Relaxed structures: Fm-3m AgCl(100) on P-3m1 La2O2S(01-11)

4 cells of AgCl(100) on 2 of La2O2S(01-11), with [011] along [2-1-10]; the film is strained by +3.9% and −0.2% in the plane and −1.6% along its normal. The learned potential PET-MAD placed the film on the substrate, for up to three pairs of terminations. DFT then relaxed up to 6 Å on each side of the interface, with the rest of the substrate held and the rest of the film rigid, and the same atoms of each slab alone.

The interface (32 Ag, 32 Cl, 24 La, 24 O and 12 S atoms), relaxed in r2SCAN+rVV10:
124
Lattice="4.0424 0 0 0 15.5305 0 0 0 51.84" pbc="T T F"
O 4.039 3.503 6.819
O 2.018 11.268 6.819
S 4.04 0.064 7.402
La 2.016 2.421 7.352
S 2.019 7.83 7.402
La 4.037 10.186 7.352
La 4.04 5.593 7.769
La 2.019 13.358 7.769
O 2.02 4.558 8.52
O 4.042 12.323 8.52
O 2.019 1.907 9.691
O 4.041 9.672 9.691
La 4.04 0.809 10.422
La 2.018 8.575 10.422
S 4.04 6.313 10.63
S 2.019 14.078 10.63
La 2.02 4.046 10.819
La 4.041 11.811 10.819
O 0 2.962 11.529
O 2.021 10.727 11.529
O 0 0.321 12.81
O 2.021 8.086 12.81
La 0 6.994 13.566
La 2.021 14.759 13.566
S 2.021 4.735 13.732
S 0 12.5 13.732
La 0 2.476 13.899
La 2.021 10.241 13.899
O 2.021 1.384 14.654
O 0 9.149 14.654
O 0 6.508 15.935
O 2.021 14.273 15.935
La 2.021 5.415 16.691
La 0 13.181 16.691
S 0 3.157 16.857
S 2.021 10.922 16.857
La 2.021 0.898 17.023
La 0 8.663 17.023
O 2.021 7.571 17.779
O 0 15.336 17.779
O 2.04 4.931 19.05
O 4.027 12.696 19.05
La 0.019 3.832 19.808
La 2.006 11.597 19.808
S 2.026 1.587 20.017
S 4.041 9.352 20.017
La 2.044 7.081 20.149
La 4.023 14.846 20.149
O 0.029 5.991 20.893
O 1.996 13.756 20.893
O 0.055 3.335 22.154
O 1.973 11.1 22.154
La 2.051 2.328 22.968
La 4.018 10.094 22.968
S 4.002 0.041 23.068
S 2.068 7.805 23.069
La 0.077 5.505 23.25
La 1.951 13.27 23.25
O 2.113 4.486 23.832
O 3.959 12.252 23.831
Ag 3.575 0.058 25.543
Ag 2.505 7.823 25.544
Cl 0.38 2.497 25.696
Cl 1.662 10.265 25.689
Ag 2.372 4.287 26.158
Cl 0.39 6.296 26.24
Ag 3.711 12.052 26.158
Cl 1.648 14.062 26.241
Ag 1.038 2.471 28.535
Ag 1.005 10.234 28.534
Cl 3.18 0.633 28.648
Cl 2.902 8.397 28.646
Cl 2.87 4.384 28.721
Cl 3.222 12.148 28.721
Ag 0.904 6.473 28.801
Ag 1.129 14.241 28.8
Ag 3.055 0.524 31.39
Cl 1.034 2.465 31.39
Ag 3.055 4.406 31.39
Cl 1.034 6.348 31.39
Ag 3.055 8.289 31.39
Cl 1.034 10.23 31.39
Ag 3.055 12.172 31.39
Cl 1.034 14.113 31.39
Cl 3.055 0.524 34.096
Ag 1.034 2.465 34.096
Cl 3.055 4.406 34.096
Ag 1.034 6.348 34.096
Cl 3.055 8.289 34.096
Ag 1.034 10.23 34.096
Cl 3.055 12.172 34.096
Ag 1.034 14.113 34.096
Ag 3.055 0.524 36.803
Cl 1.034 2.465 36.803
Ag 3.055 4.406 36.803
Cl 1.034 6.348 36.803
Ag 3.055 8.289 36.803
Cl 1.034 10.23 36.803
Ag 3.055 12.172 36.803
Cl 1.034 14.113 36.803
Cl 3.055 0.524 39.51
Ag 1.034 2.465 39.51
Cl 3.055 4.406 39.51
Ag 1.034 6.348 39.51
Cl 3.055 8.289 39.51
Ag 1.034 10.23 39.51
Cl 3.055 12.172 39.51
Ag 1.034 14.113 39.51
Cl 1.052 2.48 42.182
Cl 1.052 6.362 42.182
Cl 1.052 10.245 42.182
Cl 1.052 14.128 42.182
Ag 3.075 0.535 42.3
Ag 3.075 4.418 42.3
Ag 3.075 8.301 42.3
Ag 3.075 12.183 42.3
Ag 1.04 2.474 44.849
Ag 1.04 6.357 44.849
Ag 1.04 10.239 44.849
Ag 1.04 14.122 44.849
Cl 3.06 0.538 45.04
Cl 3.06 4.421 45.04
Cl 3.06 8.303 45.04
Cl 3.06 12.186 45.04

The strained slab of Fm-3m AgCl(100) alone (32 Ag and 32 Cl atoms), relaxed in r2SCAN+rVV10:
64
Lattice="4.0424 0 0 0 15.5305 0 0 0 33.6" pbc="T T F"
Cl 1.605 1.964 7.204
Cl 0.507 5.846 7.206
Cl 1.587 9.723 7.206
Cl 0.485 13.607 7.202
Ag 3.578 3.511 7.622
Ag 2.58 7.397 7.615
Ag 3.558 11.273 7.622
Ag 2.548 15.149 7.636
Ag 1.077 2.386 9.977
Ag 1.039 6.267 9.975
Ag 1.067 10.145 9.978
Ag 1.025 14.024 9.982
Cl 3.29 0.477 10.107
Cl 2.872 4.36 10.109
Cl 3.279 8.24 10.108
Cl 2.858 12.123 10.109
Ag 3.081 0.471 12.779
Cl 1.06 2.412 12.779
Ag 3.081 4.354 12.779
Cl 1.06 6.295 12.779
Ag 3.081 8.236 12.779
Cl 1.06 10.178 12.779
Ag 3.081 12.119 12.779
Cl 1.06 14.06 12.779
Cl 3.081 0.471 15.485
Ag 1.06 2.412 15.485
Cl 3.081 4.354 15.485
Ag 1.06 6.295 15.485
Cl 3.081 8.236 15.485
Ag 1.06 10.178 15.485
Cl 3.081 12.119 15.485
Ag 1.06 14.06 15.485
Ag 3.081 0.471 18.192
Cl 1.06 2.412 18.192
Ag 3.081 4.354 18.192
Cl 1.06 6.295 18.192
Ag 3.081 8.236 18.192
Cl 1.06 10.178 18.192
Ag 3.081 12.119 18.192
Cl 1.06 14.06 18.192
Cl 3.081 0.471 20.898
Ag 1.06 2.412 20.898
Cl 3.081 4.354 20.898
Ag 1.06 6.295 20.898
Cl 3.081 8.236 20.898
Ag 1.06 10.178 20.898
Cl 3.081 12.119 20.898
Ag 1.06 14.06 20.898
Cl 1.078 2.427 23.571
Cl 1.078 6.309 23.571
Cl 1.078 10.192 23.571
Cl 1.078 14.075 23.571
Ag 3.101 0.482 23.689
Ag 3.101 4.365 23.689
Ag 3.101 8.248 23.689
Ag 3.101 12.13 23.689
Ag 1.066 2.421 26.238
Ag 1.066 6.304 26.238
Ag 1.066 10.186 26.238
Ag 1.066 14.069 26.238
Cl 3.086 0.485 26.429
Cl 3.086 4.368 26.429
Cl 3.086 8.25 26.429
Cl 3.086 12.133 26.429
